Relaxed structures from a DFT study of the aqueous cleavage of the Si-O bond of Si(OSiH3)2Cl-OSiH3 (a cluster model of SiO2) by HF with H3O⁺; 3 further explicit waters, its parts already together

They can include metastable forms and fragments. Learned potentials proposed many of the starting structures.

The reactants' complex (1 Cl, 1 F, 19 H, 7 O and 4 Si atoms, charge +1, singlet), relaxed in B3LYP-D4 in a continuum of water:
32
pbc="F F F"
Si 2.604 0.296 -1.103
O 0.965 0.05 -1.335
Si -0.404 0.835 -1.688
Cl -0.149 1.92 -3.418
O -0.765 1.88 -0.488
Si -1.08 3.517 -0.277
O -1.567 -0.244 -1.874
Si -3.144 -0.743 -1.751
F -1.719 -1.824 1.104
O 1.422 0.015 2.671
O -0.908 0.426 1.911
O 2.18 -2.428 1.681
O 0.182 -2.516 -0.103
H 3.189 -1.028 -0.814
H 2.79 1.218 0.039
H 3.177 0.876 -2.337
H -1.378 3.683 1.16
H 0.121 4.287 -0.667
H -2.239 3.894 -1.114
H -3.767 -0.115 -0.566
H -3.145 -2.215 -1.641
H -3.854 -0.322 -2.981
H -1.29 -0.471 1.626
H 2.033 0.691 2.335
H 0.418 -1.782 -0.704
H 1.753 -0.849 2.318
H 0.102 0.262 2.222
H -0.884 0.995 1.104
H 2.201 -3.127 2.355
H 3.056 -2.451 1.26
H 0.936 -2.565 0.549
H -0.833 -2.166 0.528

The products' complex (1 Cl, 1 F, 19 H, 7 O and 4 Si atoms, charge +1, singlet), relaxed in B3LYP-D4 in a continuum of water:
32
pbc="F F F"
Si -1.513 2.353 1.625
O -1.354 0.795 1.082
Si -1.785 -0.505 0.268
Cl -3.835 -0.636 0.202
O -1.161 -1.846 0.858
Si -0.894 -3.086 1.922
O 1.596 0.043 0.286
Si 1.9 0.116 1.915
F -1.321 -0.394 -1.257
O 1.562 -2.074 -1.344
O 1.204 -0.17 -3.343
O -1.388 2.58 -1.578
O 1.035 1.694 -1.612
H -0.397 3.165 1.102
H -1.444 2.3 3.103
H -2.821 2.898 1.202
H -1.859 -4.168 1.624
H -1.083 -2.597 3.305
H 0.491 -3.558 1.719
H 1.039 -0.827 2.665
H 1.609 1.508 2.321
H 3.321 -0.21 2.194
H -1.458 3.511 -1.844
H 2.332 -2.663 -1.368
H 1.634 -0.81 -0.226
H 0.076 2.045 -1.588
H 1.972 -0.123 -3.934
H 1.374 -0.935 -2.744
H 0.798 -2.655 -1.196
H -1.951 2.095 -2.202
H 1.107 1.009 -2.381
H 1.215 1.145 -0.776

An intermediate (1 Cl, 1 F, 19 H, 7 O and 4 Si atoms, charge +1, singlet), relaxed in B3LYP-D4 in a continuum of water:
32
pbc="F F F"
Si -3.304 -0.075 0.009
O -1.658 0.23 0.123
Si -0.702 1.418 0.756
Cl -2.408 1.677 2.53
O 0.369 1.102 1.936
Si 0.572 0.708 3.53
O 0.48 1.31 -0.504
Si 2.14 1.367 -0.345
F -1.101 2.942 0.392
O 0.622 -1.532 -3.005
O 1.396 -2.289 1.321
O -0.258 -1.943 -0.553
O -0.377 0.841 -2.811
H -4.053 1.182 -0.182
H -3.789 -0.836 1.177
H -3.425 -0.918 -1.204
H -0.275 -0.443 3.907
H 0.296 1.87 4.403
H 1.999 0.331 3.662
H 2.664 0.145 0.302
H 2.551 2.564 0.422
H 2.662 1.448 -1.729
H -0.031 1.095 -1.851
H 0.247 -2.147 -3.659
H 1.584 -1.539 -3.152
H 0.159 -1.836 -1.463
H 1.766 -3.187 1.351
H 2.164 -1.696 1.266
H -0.753 -1.099 -0.34
H 0.468 -2.088 0.18
H 0.011 -0.08 -3.015
H -0.016 1.477 -3.455

An intermediate (1 Cl, 1 F, 19 H, 7 O and 4 Si atoms, charge +1, singlet), relaxed in B3LYP-D4 in a continuum of water:
32
pbc="F F F"
Si -3.33 -0.143 -0.071
O -1.698 0.206 0.098
Si -0.821 1.415 0.804
Cl -2.347 1.72 2.444
O 0.381 1.106 1.858
Si 0.718 0.777 3.447
O 0.443 1.241 -0.536
Si 2.131 1.222 -0.333
F -1.105 2.92 0.279
O 0.822 -1.494 -2.953
O 1.324 -2.579 1.229
O -0.26 -1.945 -0.645
O -0.418 0.959 -2.851
H -4.087 1.104 -0.302
H -3.83 -0.864 1.117
H -3.405 -1.021 -1.26
H -0.087 -0.375 3.912
H 0.46 1.965 4.29
H 2.157 0.434 3.488
H 2.556 -0.019 0.338
H 2.542 2.421 0.421
H 2.649 1.263 -1.717
H 0.072 1.173 -1.529
H 0.623 -2.183 -3.608
H 1.789 -1.398 -2.96
H 0.222 -1.791 -1.528
H 0.86 -2.594 2.083
H 2.049 -1.943 1.346
H -0.741 -1.107 -0.398
H 0.411 -2.175 0.113
H -0.012 0.095 -3.098
H -0.068 1.61 -3.48
